Relaxed structures: Zn0.25Cd0.75Se/MgSe0.75Te0.25 on Zn0.25Cd0.75Se(001)

Each layer is strained to the substrate's lattice, and an alloy is one quasirandom cell.

A superlattice of the two layers (Cd17Mg24Se42Te6Zn7), relaxed in r2SCAN:
96
Lattice="8.4825 0 0 0 8.4825 0 0 0 36.3753" pbc="T T T"
Cd 0.053 4.235 0.639
Zn 0.074 0.009 0.719
Cd 4.175 4.158 0.733
Cd 4.167 0.069 0.781
Se 6.491 0.003 2.076
Se 6.381 4.236 2.163
Se 1.991 0.008 2.305
Se 2.085 4.232 2.359
Zn 2.075 2.111 3.669
Cd 6.39 2.095 3.679
Zn 2.091 6.37 3.668
Cd 6.375 6.386 3.686
Se 0.11 2.122 5.131
Se 4.119 2.11 5.059
Se 0.119 6.357 5.142
Se 4.11 6.365 5.098
Cd 0.063 0.009 6.702
Cd 4.172 0.016 6.676
Cd 0.054 4.228 6.714
Cd 4.166 4.217 6.685
Se 6.354 -0.001 8.176
Se 6.354 4.242 8.205
Se 2.124 0.107 8.346
Se 2.109 4.12 8.374
Zn 2.101 2.095 9.795
Cd 6.391 2.106 9.786
Cd 2.103 6.368 9.781
Cd 6.399 6.377 9.779
Se 4.127 2.124 11.189
Se 0.124 2.012 11.289
Se 4.245 6.353 11.299
Se 0.018 6.469 11.399
Zn 0.07 0.027 12.794
Cd 4.182 0.03 12.805
Cd 0.072 4.21 12.801
Cd 4.154 4.207 12.82
Se 6.479 0.029 14.139
Se 2.015 0.007 14.345
Se 6.358 4.229 14.262
Se 2.11 4.241 14.5
Cd 6.377 6.406 15.745
Zn 2.103 2.073 15.756
Cd 6.365 2.09 15.785
Zn 2.095 6.416 15.757
Se 0.12 2.085 17.21
Se 4.111 2.068 17.2
Se 0.112 6.406 17.228
Se 4.122 6.42 17.184
Mg 0.137 4.23 18.587
Mg 4.098 4.248 18.579
Mg 0.027 0.023 18.721
Mg 4.205 8.481 18.737
Te 6.364 4.216 20.15
Se 2.104 0.026 20.221
Se 6.371 0.033 20.179
Se 2.113 4.218 20.198
Mg 2.016 6.359 21.612
Mg 2.116 2.124 21.713
Mg 6.475 6.468 21.727
Mg 6.362 2.023 21.838
Se 0.047 2.109 23.257
Se 4.191 2.109 23.252
Se 0.05 6.376 23.26
Te 4.201 6.371 23.26
Mg 0.111 4.24 24.734
Mg 0.124 0.004 24.755
Mg 4.133 4.127 24.842
Mg 4.123 0.112 24.858
Se 2.096 0.016 26.4
Te 6.388 0.012 26.401
Se 2.094 4.227 26.395
Te 6.389 4.232 26.396
Mg 2.113 2.114 27.892
Mg 2.128 6.372 27.87
Mg 6.363 2.126 28.139
Mg 6.359 6.359 28.124
Se 0.073 2.102 29.454
Se 4.168 2.107 29.479
Se 0.077 6.383 29.458
Se 4.169 6.375 29.479
Mg 0.027 0.016 30.948
Mg 0.133 4.231 30.869
Mg 4.118 4.242 30.934
Mg 4.215 0 30.988
Se 6.385 0.032 32.419
Se 2.098 0.024 32.453
Se 2.089 4.213 32.507
Te 6.403 4.216 32.486
Mg 1.972 6.386 33.885
Mg 2.094 2.089 33.997
Mg 6.526 6.506 34.003
Mg 6.394 1.982 34.117
Te 4.209 6.375 35.448
Se 4.205 2.094 35.456
Se 0.049 1.978 35.575
Se 0.055 6.503 35.585
